Relaxed surfaces of Y6Ni2Rh (Immm)

Miller indices refer to the conventional cell with roughly a = 9.5 Å, b = 9.5 Å, c = 9.6 Å. A slab's termination, or an adsorbate's site, needn't be the most stable one. Unless it was free, the lattice is the bulk crystal's, which may come from another functional.

A (110) slab (8 Ni, 4 Rh and 24 Y atoms), relaxed in r2SCAN with the first 13 atoms held:
36
Lattice="8.2285 0 0 -2.7915 7.7405 0 0 0 27.8977" pbc="T T F"
Y 5.935 1.611 11.807
Ni 0.617 0.919 12.25
Ni 4.782 6.848 12.25
Y -0.536 6.156 12.694
Ni 1.788 4.524 13.36
Y 2.801 1.836 13.514
Y 4.66 4.483 13.514
Y -0.466 3.101 14.383
Y 2.362 7.127 14.383
Y -2.455 7.505 15.032
Rh 5.445 1.955 15.617
Rh -0.065 5.825 15.617
Y 2.326 4.146 16.202
Y -0.77 3.563 7.718
Y 1.824 7.257 7.718
Y 3.152 3.566 8.343
Rh 5.467 1.94 9.045
Y 7.818 0.288 9.279
Rh 0.124 5.693 9.265
Y 2.912 0.728 10.244
Y 5.74 4.754 10.244
Y 0.677 3.305 10.907
Y 2.558 5.983 10.907
Ni 3.54 3.293 11.089
Y 3.072 0.775 16.869
Y 5.75 4.588 16.869
Y -0.165 2.11 17.676
Y 3.396 7.18 17.676
Ni -1.857 7.084 18.106
Ni 2.254 2.828 18.689
Ni 3.541 4.661 18.689
Y 0.45 5.464 18.73
Y 4.966 2.291 19.389
Ni 7.274 0.671 19.765
Y 1.639 0.931 20.272
Y 5.117 5.883 20.272

A (101) slab (16 Ni, 8 Rh and 48 Y atoms), relaxed in r2SCAN:
72
Lattice="8.2285 0 0 2.8293 15.5461 0 0 0 28.7104" pbc="T T F"
Rh 8.748 5.521 8.397
Ni 5.052 2.204 8.547
Y 2.806 3.872 8.487
Y 8.334 11.623 8.513
Ni 2.367 10.067 8.561
Y 2.511 0.431 9.292
Y 7.885 2.476 9.263
Y 6.015 5.36 9.269
Y 3.062 7.306 9.289
Y 7.993 8.118 9.304
Y 5.083 10.012 9.32
Y 3.253 13.029 9.324
Y 8.819 15.221 9.301
Ni 1.969 2.524 10.838
Ni 3.794 5.108 10.84
Ni 7.421 10.347 10.764
Ni 9.252 12.898 10.766
Y 6.419 12.997 10.911
Rh 2.929 15.527 10.929
Y 9.117 5.22 10.972
Rh 5.513 7.732 10.972
Y 4.823 2.463 11.062
Y 2.052 10.212 11.083
Y 2.453 0.3 12.739
Y 7.889 2.383 12.765
Y 6.02 5.39 12.755
Y 3.129 7.337 12.78
Y 7.928 8.105 12.767
Y 5.15 10.175 12.761
Y 3.335 13.14 12.752
Y 8.703 15.1 12.753
Y 2.923 3.775 13.35
Y 8.407 11.58 13.356
Ni 8.972 5.298 13.647
Ni 6.23 13.114 13.569
Rh 5.563 1.884 14.359
Rh 2.812 9.718 14.351
Ni 7.631 6.304 15.063
Ni 4.974 14.034 15.142
Y 8.196 0.022 15.355
Y 5.451 7.827 15.361
Y 3.225 1.427 15.949
Y 8.675 3.497 15.944
Y 5.246 4.264 15.93
Y 8.714 9.219 15.946
Y 2.354 6.212 15.955
Y 5.921 11.302 15.971
Y 2.501 12.048 15.957
Y 7.869 14.008 15.959
Y 6.322 1.39 17.628
Y 3.552 9.139 17.648
Rh 2.862 3.87 17.738
Y 7.486 6.382 17.739
Rh 8.275 11.621 17.782
Y 4.785 14.151 17.799
Ni 0.954 1.255 17.947
Ni 4.58 6.494 17.871
Ni 6.405 9.077 17.872
Ni 10.181 14.25 17.944
Y 3.292 1.59 19.391
Y 8.61 3.484 19.406
Y 5.312 4.296 19.421
Y 2.36 6.242 19.441
Y 8.718 9.125 19.448
Y 5.863 11.171 19.418
Y 2.385 11.927 19.409
Y 7.951 14.119 19.386
Ni 6.008 1.534 20.149
Y 5.568 7.73 20.224
Ni 3.323 9.398 20.164
Y 2.87 15.525 20.197
Rh 7.855 6.08 20.314

A (011) slab (16 Ni, 8 Rh and 48 Y atoms), relaxed in r2SCAN:
72
Lattice="8.2285 0 0 -2.7537 15.5197 0 0 0 28.7333" pbc="T T F"
Rh 0.026 0.027 8.28
Y 2.314 1.598 8.267
Y 5.136 9.542 8.259
Y 1.669 10.84 8.736
Y -0.43 13.685 8.739
Y 7.284 2.841 8.757
Y 5.295 5.762 8.757
Ni 4.458 3.085 8.973
Ni -1.102 10.969 9.002
Y 5.237 0.295 9.677
Y 4.723 12.663 9.684
Y 2.119 4.646 9.786
Y -0.39 8.189 9.786
Ni -0.849 5.173 10.222
Ni 1.784 12.979 10.257
Y 3.114 8 10.687
Y 0.375 0.303 10.806
Rh 5.451 9.653 11.022
Rh 2.73 1.958 11.095
Y 5.088 3.546 11.495
Y -0.436 11.393 11.523
Ni 0.59 6.238 11.658
Ni 3.234 13.941 11.778
Y 2.995 11.041 12.105
Y 0.232 3.368 12.214
Y 5.952 6.823 12.161
Y 0.464 14.706 12.167
Y 6.147 0.754 13.22
Y 2.75 5.568 13.22
Y 0.65 8.499 13.206
Y 5.482 13.289 13.207
Ni 3.507 8.306 13.307
Ni 0.792 0.566 13.438
Y 5.77 9.87 13.896
Y 3.057 2.201 13.981
Rh 5.44 3.869 14.345
Rh -0.149 11.52 14.388
Y -0.479 5.519 14.837
Y 2.234 13.188 14.752
Ni 4.499 14.824 15.295
Ni 1.784 7.083 15.427
Y -0.191 2.101 15.526
Y 4.641 6.891 15.528
Y 2.541 9.822 15.514
Y -0.856 14.636 15.513
Y 5.059 12.022 16.519
Y 4.827 0.684 16.567
Y 2.296 4.348 16.628
Y -0.661 8.567 16.573
Ni 2.057 1.448 16.955
Ni 4.701 9.152 17.076
Y 5.727 3.997 17.21
Y 0.203 11.843 17.238
Rh 2.561 13.432 17.638
Rh -0.16 5.736 17.711
Y 4.916 15.087 17.927
Y 2.177 7.39 18.046
Ni 3.507 2.41 18.476
Ni 6.14 10.217 18.512
Y 5.681 7.201 18.947
Y 3.172 10.744 18.947
Y 0.568 2.726 19.049
Y 0.054 15.095 19.056
Ni 6.393 4.421 19.731
Ni 0.833 12.304 19.76
Y 5.721 1.704 19.994
Y 3.622 4.55 19.997
Y -0.004 9.628 19.976
Y -1.993 12.549 19.976
Y 0.155 5.847 20.474
Y 2.977 13.792 20.466
Rh 5.265 15.363 20.453

A (100) slab (12 Ni, 6 Rh and 36 Y atoms), relaxed in r2SCAN:
54
Lattice="9.5388 0 0 0 9.4592 0 0 0 29.7597" pbc="T T F"
Y 3.113 0 7.917
Y 6.426 0 7.917
Y 0 1.775 8.407
Y 0 7.684 8.407
Ni 1.491 0 9.908
Ni 8.048 0 9.908
Y 2.965 2.668 10.047
Y 6.574 2.668 10.047
Y 2.965 6.791 10.047
Y 6.574 6.791 10.047
Rh 4.769 0 10.077
Ni 0 3.637 10.24
Ni 0 5.822 10.24
Rh 4.769 4.73 10.926
Y 0 1.636 11.872
Y 0 7.823 11.872
Y 3.104 0 12.433
Y 6.434 0 12.433
Y 1.671 4.73 12.494
Y 7.868 4.73 12.494
Y 4.769 3.055 13.129
Y 4.769 6.404 13.129
Rh 0 0 14.88
Ni 4.769 1.076 14.88
Y 1.771 2.163 14.88
Y 7.767 2.163 14.88
Rh 0 4.73 14.88
Ni 3.19 4.73 14.88
Ni 6.349 4.73 14.88
Y 1.771 7.296 14.88
Y 7.767 7.296 14.88
Ni 4.769 8.383 14.88
Y 4.769 3.055 16.631
Y 4.769 6.404 16.631
Y 3.104 0 17.327
Y 6.434 0 17.327
Y 1.671 4.73 17.266
Y 7.868 4.73 17.266
Y 0 1.636 17.888
Y 0 7.823 17.888
Rh 4.769 4.73 18.834
Ni 0 3.637 19.52
Ni 0 5.822 19.52
Rh 4.769 0 19.683
Y 2.965 2.668 19.712
Y 6.574 2.668 19.712
Y 2.965 6.791 19.712
Y 6.574 6.791 19.712
Ni 1.491 0 19.852
Ni 8.048 0 19.852
Y 0 1.775 21.352
Y 0 7.684 21.352
Y 3.113 0 21.843
Y 6.426 0 21.843

A (310) slab (16 Ni, 8 Rh and 48 Y atoms), relaxed in r2SCAN with the first 30 atoms held:
72
Lattice="9.4592 0 0 -4.7296 15.0771 0 0 0 27.3286" pbc="T T F"
Y -2.46 11.92 11.61
Y 2.46 11.92 11.61
Y 3.112 3.59 11.971
Y 6.347 3.59 11.971
Y 0 5.317 12.026
Rh 0 13.579 12.161
Rh 4.73 13.579 12.161
Y 4.73 6.763 12.295
Y -1.618 8.49 12.351
Y 1.618 8.49 12.351
Y 2.27 0.16 12.712
Y 7.19 0.16 12.712
Ni 4.73 1.535 13.168
Y 4.73 9.907 13.339
Ni 1.107 3.028 13.664
Ni 8.352 3.028 13.664
Y 0 11.226 13.989
Ni 4.73 4.52 14.16
Y 2.27 5.896 14.617
Y 7.19 5.896 14.617
Y -3.112 12.643 14.978
Y 3.112 12.643 14.978
Y 0 14.37 15.033
Rh 0 7.554 15.168
Rh 4.73 7.554 15.168
Y 0 0.738 15.302
Y 3.112 2.465 15.358
Y 6.347 2.465 15.358
Y -2.27 9.212 15.719
Y 2.27 9.212 15.719
Ni 4.494 0.439 8.159
Ni 0.026 1.594 8.519
Y 2.803 2.875 8.505
Y 6.736 2.874 8.51
Y 4.661 7.485 8.583
Y -1.634 9.687 8.88
Y 1.712 9.644 9.003
Y -2.928 14.654 9.114
Y 4.761 11.224 9.243
Y 3.102 14.611 9.247
Y 0.017 12.872 9.326
Rh -0.043 4.061 9.487
Y 1.809 6.124 9.504
Y 7.418 6.132 9.645
Rh 4.764 4.617 9.656
Ni -0.054 7.968 10.23
Y 4.762 0.882 10.536
Ni 5.983 8.826 10.461
Ni 3.674 9.214 10.683
Ni -0.021 10.575 10.998
Y 0.016 1.99 11.096
Y -0.016 4.066 16.233
Ni 4.75 10.558 16.331
Ni 1.055 11.919 16.645
Y 4.698 5.173 16.792
Ni -1.254 12.307 16.868
Ni 4.783 13.165 17.099
Rh 4.695 1.438 17.672
Y -2.688 15 17.683
Rh 0.043 1.995 17.842
Y 2.921 15.009 17.825
Y 4.713 8.261 18.003
Y 1.628 6.522 18.082
Y -0.031 9.908 18.086
Y -1.802 6.479 18.215
Y 3.017 11.489 18.325
Y -3.096 11.445 18.449
Y 0.069 13.647 18.746
Y 2.724 3.181 18.819
Y 6.656 3.181 18.824
Ni -0.026 4.461 18.81
Ni 4.965 5.616 19.17

A (121) slab (12 Ni, 6 Rh and 36 Y atoms), relaxed in r2SCAN with the first 18 atoms held:
54
Lattice="8.2285 0 0 0.0541 13.4105 0 0 0 26.0912" pbc="T T F"
Ni 3.703 6.69 11.537
Y 0.831 6.578 11.649
Y 5.957 4.946 11.707
Ni 0.709 9.258 11.743
Y 6.027 8.437 11.779
Rh 0.046 3.336 12.198
Y 2.348 11.646 12.617
Y 7.49 0.094 12.747
Y 2.363 1.726 12.69
Ni 7.665 10.825 12.653
Ni 4.671 13.392 12.86
Y 3.129 8.428 13.728
Y 3.165 4.937 13.804
Y 5.63 2.383 14.076
Rh 5.556 6.683 14.141
Y 5.482 10.982 14.206
Y 7.947 8.429 14.478
Y 7.983 4.938 14.555
Y 6.633 13.176 7.677
Y 3.341 1.649 7.866
Y 3.278 11.512 7.962
Ni 1.271 13.299 8.051
Ni 6.233 2.308 8.188
Y 7.79 4.865 8.643
Y 4.682 6.797 8.654
Y 7.969 8.503 8.817
Ni 5.135 4.108 9.047
Rh 5.405 9.697 8.967
Ni 1.806 6.669 9.204
Y 0.345 1.706 9.847
Y 0.467 11.647 9.982
Rh 2.853 -0.001 10.288
Y 2.735 4.311 10.254
Y 2.939 9.054 10.291
Y 5.218 1.722 10.589
Y 5.282 11.703 10.743
Ni 6.421 13.387 15.43
Y 0.508 11.615 15.472
Y 0.654 1.822 15.593
Y 3.605 13.254 15.666
Ni 3.689 2.534 16.025
Rh 2.699 9.913 15.982
Ni 2.092 4.111 16.466
Y 1.978 6.824 16.501
Y 5.076 4.932 16.575
Y 5.063 8.546 16.611
Ni 7.333 6.749 16.661
Y 6.086 1.653 17.469
Rh 0.657 13.319 17.599
Y 6.292 11.802 17.783
Y 8.218 4.561 18.016
Y 8.125 8.877 17.988
Y 2.473 11.31 18.271
Y 2.476 1.726 18.389

A (112) slab (12 Ni, 6 Rh and 36 Y atoms), relaxed in r2SCAN:
54
Lattice="8.2285 0 0 0.0378 13.4668 0 0 0 26.4012" pbc="T T F"
Y 6.262 10.439 7.707
Y 3.628 7.922 7.95
Ni 6.207 7.745 8.078
Y 2.523 11.287 8.149
Ni 5.043 12.926 8.195
Y 1.474 4.565 8.325
Y 7.872 13.23 9.07
Y 2.918 1.237 9.17
Y 5.554 5.44 9.175
Y 0.341 7.586 9.384
Rh 8.253 10.415 9.558
Rh 0.484 2.634 9.759
Ni 2.908 6.285 9.849
Ni 2.016 12.417 10.512
Y 4.873 12.198 10.629
Y 5.989 2.155 10.664
Y 5.787 8.865 10.684
Y 2.42 9.552 11.04
Y 3.114 3.863 11.454
Y 8.009 4.693 11.746
Ni 3.779 1.104 11.902
Y 0.898 1.23 12.043
Ni 2.312 6.863 11.969
Y 7.856 11.429 12.199
Y 5.082 6.242 12.731
Y 8.218 8.006 13.042
Rh 5.556 3.386 13.201
Rh 5.575 10.119 13.201
Y 2.931 12.232 13.359
Y 6.03 0.53 13.67
Y 3.293 8.809 14.202
Y 1.986 5.542 14.358
Ni 0.609 13.376 14.432
Ni 7.333 5.667 14.5
Y 3.103 2.078 14.655
Y 7.997 2.909 14.947
Y 0.501 10.686 15.361
Y 5.123 4.617 15.737
Y 5.362 11.374 15.717
Y 6.277 8.04 15.772
Ni 0.905 7.821 15.889
Ni 8.204 0.487 16.552
Rh 2.399 4.138 16.642
Rh 2.897 9.823 16.843
Y 2.58 12.653 17.017
Y 5.558 1.332 17.226
Y 8.194 5.535 17.232
Y 3.278 7.009 17.332
Y 1.409 2.207 18.076
Ni 6.107 7.312 18.206
Y 0.398 8.951 18.252
Ni 4.943 12.494 18.323
Y 7.522 12.316 18.451
Y 4.888 9.799 18.694
